Relaxed crystal structures

KTeO3 (Fm-3m), relaxed in r2SCAN+rVV10:
{"group": "Fm-3m", "cell": {"a": 8.134}, "sites": [["K", "8c", 0.25, 0.25, 0.25], ["Te", "4a", 0, 0, 0], ["Te", "4b", 0.5, 0.5, 0.5], ["O", "24e", 0.2396, 0, 0]]}

NaTeO3 (P21/c), relaxed in r2SCAN+rVV10:
{"group": "P2_1/n", "cell": {"a": 5.503, "b": 5.613, "c": 7.858, "beta": 90.06}, "sites": [["Na", "4e", 0.5107, 0.5448, 0.2505], ["Te", "2c", 0, 0.5, 0], ["Te", "2b", 0.5, 0, 0], ["O", "4e", 0.2139, 0.1913, -0.0486], ["O", "4e", 0.3158, 0.7152, -0.0534], ["O", "4e", 0.402, -0.0324, 0.2362]]}

NaTeO3 (R3), relaxed in r2SCAN+rVV10:
{"group": "R3", "cell": {"a": 5.564, "c": 13.865}, "sites": [["Na", "3a", 0, 0, 0.275], ["Na", "3a", 0, 0, 0.7727], ["Te", "3a", 0, 0, 0.0056], ["Te", "3a", 0, 0, 0.5098], ["O", "9b", 0.0654, 0.3174, 0.0788], ["O", "9b", 0.6434, 0.9102, 0.5855]]}

LiTeO3 (R3), relaxed in r2SCAN+rVV10:
{"group": "R3", "cell": {"a": 5.168, "c": 14.505}, "sites": [["Li", "3a", 0, 0, 0.284], ["Li", "3a", 0, 0, 0.7483], ["Te", "3a", 0, 0, -0.023], ["Te", "3a", 0, 0, 0.4905], ["O", "9b", 0.0171, 0.3239, 0.0411], ["O", "9b", 0.6382, 0.9605, 0.5557]]}

Cs3TeF (Pm-3m), relaxed in r2SCAN+rVV10:
{"group": "Pm-3m", "cell": {"a": 5.775}, "sites": [["Te", "1a", 0, 0, 0], ["F", "1b", 0.5, 0.5, 0.5], ["Cs", "3c", 0, 0.5, 0.5]]}

K3AgTe (R3c), relaxed in r2SCAN+rVV10:
{"group": "R3c", "cell": {"a": 8.697, "c": 22.429}, "sites": [["Ag", "6a", 0, 0, 0], ["Te", "6a", 0, 0, 0.2907], ["K", "18b", 0.0374, 0.3764, 0.0597]]}

K3TeI (R3c), relaxed in r2SCAN+rVV10:
{"group": "R3c", "cell": {"a": 8.832, "c": 22.306}, "sites": [["I", "6a", 0, 0, 0], ["Te", "6a", 0, 0, 0.2815], ["K", "18b", 0.0391, 0.3892, 0.0526]]}

Cs3AgTe (Pnma), relaxed in r2SCAN+rVV10:
{"group": "Pbnm", "cell": {"a": 12.759, "b": 14.387, "c": 5.528}, "sites": [["Ag", "4c", 0.2996, 0.9931, 0.25], ["Te", "4c", 0.5129, 0.2945, 0.25], ["Cs", "4c", 0.8911, 0.0525, 0.25], ["Cs", "4c", 0.5584, 0.8806, 0.25], ["Cs", "4c", 0.2128, 0.236, 0.25]]}

TaTeCl3 (P2/c), relaxed in r2SCAN:
{"group": "P2/c", "cell": {"a": 6.54, "b": 7.328, "c": 12.041, "beta": 96.21}, "sites": [["Ta", "4g", 0.9304, 0.1387, 0.3559], ["Te", "4g", 0.1886, 0.4242, 0.3068], ["Cl", "4g", 0.2361, 0.9597, 0.2983], ["Cl", "4g", 0.6421, 0.2484, 0.4383], ["Cl", "4g", 0.1386, 0.1637, 0.5429]]}

HfTeCl3 (P2/c), relaxed in r2SCAN:
{"group": "P2/c", "cell": {"a": 6.68, "b": 7.45, "c": 12.625, "beta": 93.96}, "sites": [["Hf", "4g", 0.9165, 0.1466, 0.3706], ["Te", "4g", 0.1747, 0.4312, 0.3104], ["Cl", "4g", 0.2305, 0.9738, 0.2869], ["Cl", "4g", 0.6429, 0.2724, 0.4485], ["Cl", "4g", 0.1387, 0.1605, 0.5419]]}
